Relaxed structures: Sn3O4

In Sn3O4, a fraction x of the Sn atoms was replaced by Pb. Every composition used one cell of 14 atoms with 6 of these sites, and the atoms and the lattice relaxed.

Sn3O4 (P21/c), relaxed in r2SCAN+rVV10 (VASP):
{"group": "P2_1/c", "cell": {"a": 8.126, "b": 4.846, "c": 5.762, "beta": 94.82}, "sites": [["O", "4e", 0.097, 0.1977, 0.7245], ["O", "4e", 0.2323, 0.6804, 0.5024], ["Sn", "2a", 0, 0, 0], ["Sn", "4e", 0.3279, 0.0022, 0.7086]]}

Sn3O4 (P21/c), relaxed in rev-vdW-DF2 (VASP):
{"group": "P2_1/c", "cell": {"a": 8.244, "b": 4.916, "c": 5.822, "beta": 94.97}, "sites": [["O", "4e", 0.0956, 0.1969, 0.7243], ["O", "4e", 0.2324, 0.6746, 0.5044], ["Sn", "2a", 0, 0, 0], ["Sn", "4e", 0.3246, 0.0022, 0.7064]]}

Sn3O4 (P21/c), relaxed in LDA (SIESTA):
{"group": "P2_1/c", "cell": {"a": 7.94, "b": 4.851, "c": 5.749, "beta": 95.19}, "sites": [["O", "4e", 0.0928, 0.179, 0.7104], ["O", "4e", 0.2472, 0.6554, 0.514], ["Sn", "2a", 0, 0, 0], ["Sn", "4e", 0.3369, 0.0056, 0.7012]]}

Sn5PbO8 (P-1), relaxed in rev-vdW-DF2 (VASP):
{"group": "P-1", "cell": {"a": 4.974, "b": 5.933, "c": 8.287, "alpha": 85.37, "beta": 89.62, "gamma": 89.06}, "sites": [["O", "2i", 0.1724, 0.0009, 0.2459], ["O", "2i", 0.2026, 0.7154, 0.8934], ["O", "2i", 0.3098, 0.5045, 0.228], ["O", "2i", 0.3222, 0.2259, 0.9029], ["Pb", "1a", 0, 0, 0], ["Sn", "1e", 0.5, 0.5, 0], ["Sn", "2i", 0, 0.3015, 0.3288], ["Sn", "2i", 0.4921, 0.7868, 0.3274]]}

Sn5PbO8 (P-1), relaxed in LDA (SIESTA):
{"group": "P-1", "cell": {"a": 4.833, "b": 5.886, "c": 7.997, "alpha": 85.55, "beta": 89.58, "gamma": 88.97}, "sites": [["O", "2i", 0.144, 0.9864, 0.2636], ["O", "2i", 0.1722, 0.6936, 0.8998], ["O", "2i", 0.3358, 0.49, 0.2457], ["O", "2i", 0.3506, 0.2058, 0.9082], ["Pb", "1a", 0, 0, 0], ["Sn", "1e", 0.5, 0.5, 0], ["Sn", "2i", 0.004, 0.696, 0.6575], ["Sn", "2i", 0.4969, 0.7908, 0.3404]]}

SnPb2O4 (P1), relaxed in r2SCAN+rVV10 (VASP):
14
Lattice="8.3599 0.0404 -0.1306 0.0249 5.0759 -0.0102 -0.5732 -0.0146 5.8212" pbc="T T T"
O 1.953 4.298 0.095
Pb 2.629 2.468 1.091
O 0.632 1.545 1.2
O 7.5 4.219 1.49
Pb 5.481 5.095 1.59
O 5.987 1.873 2.727
Pb -0.272 2.529 2.898
O 1.783 3.227 3.021
Pb 2.322 0.006 4.063
O 0.27 0.865 4.165
O 7.129 3.547 4.482
Sn 5.297 2.581 4.575
O 5.881 0.89 5.593
Sn -0.547 5.06 5.81

SnPb2O4 (P1), relaxed in rev-vdW-DF2 (VASP):
14
Lattice="8.4059 0.046 -0.1303 0.028 5.1475 -0.0109 -0.5752 -0.0158 5.883" pbc="T T T"
O 1.986 4.387 0.101
Pb 2.636 2.509 1.081
O 0.628 1.576 1.2
O 7.555 4.294 1.515
Pb 5.499 0.034 1.641
O 6.004 1.931 2.756
Pb -0.271 2.563 2.929
O 1.818 3.239 3.058
Pb 2.353 5.145 4.074
O 0.264 0.862 4.199
O 7.18 3.591 4.54
Sn 5.329 2.619 4.645
O 5.897 0.881 5.649
Sn -0.546 5.131 5.871

SnPb2O4 (P1), relaxed in LDA (SIESTA):
14
Lattice="8.0293 0.0598 -0.2214 0.0358 5.0732 -0.0094 -0.615 -0.0148 5.7475" pbc="T T T"
O 2.055 4.48 0.208
O 0.514 1.713 1.019
Pb 2.605 2.456 1.004
O 7.255 4.355 1.485
Pb 5.174 5.097 1.569
O 5.563 2.055 2.538
Pb -0.285 2.518 2.862
O 1.844 3.027 3.083
Pb 2.321 5.063 3.932
O 0.167 0.718 3.984
O 6.854 3.456 4.434
Sn 4.949 2.612 4.502
O 5.423 0.756 5.342
Sn -0.609 -0.011 5.744

SnPb5O8 (P-1), relaxed in rev-vdW-DF2 (VASP):
{"group": "P-1", "cell": {"a": 5.261, "b": 5.86, "c": 8.337, "alpha": 82.11, "beta": 89.8, "gamma": 89.53}, "sites": [["O", "2i", 0.1368, 0.0328, 0.7599], ["O", "2i", 0.1702, 0.2848, 0.0774], ["O", "2i", 0.3111, 0.7954, 0.0841], ["O", "2i", 0.3762, 0.5358, 0.7438], ["Pb", "1e", 0.5, 0.5, 0], ["Pb", "2i", 0.0022, 0.2999, 0.3208], ["Pb", "2i", 0.493, 0.8093, 0.3224], ["Sn", "1a", 0, 0, 0]]}

Pb3O4 (P21/c), relaxed in r2SCAN+rVV10 (VASP):
{"group": "P2_1/c", "cell": {"a": 8.394, "b": 5.187, "c": 5.937, "beta": 96.92}, "sites": [["O", "4e", 0.0872, 0.1728, 0.707], ["O", "4e", 0.2491, 0.6413, 0.5264], ["Pb", "2a", 0, 0, 0], ["Pb", "4e", 0.3267, 0.0034, 0.7011]]}

Pb3O4 (P21/c), relaxed in rev-vdW-DF2 (VASP):
{"group": "P2_1/c", "cell": {"a": 8.421, "b": 5.27, "c": 6.0, "beta": 97.0}, "sites": [["O", "4e", 0.0858, 0.1711, 0.7055], ["O", "4e", 0.2521, 0.636, 0.5275], ["Pb", "2a", 0, 0, 0], ["Pb", "4e", 0.3258, 0.0014, 0.698]]}
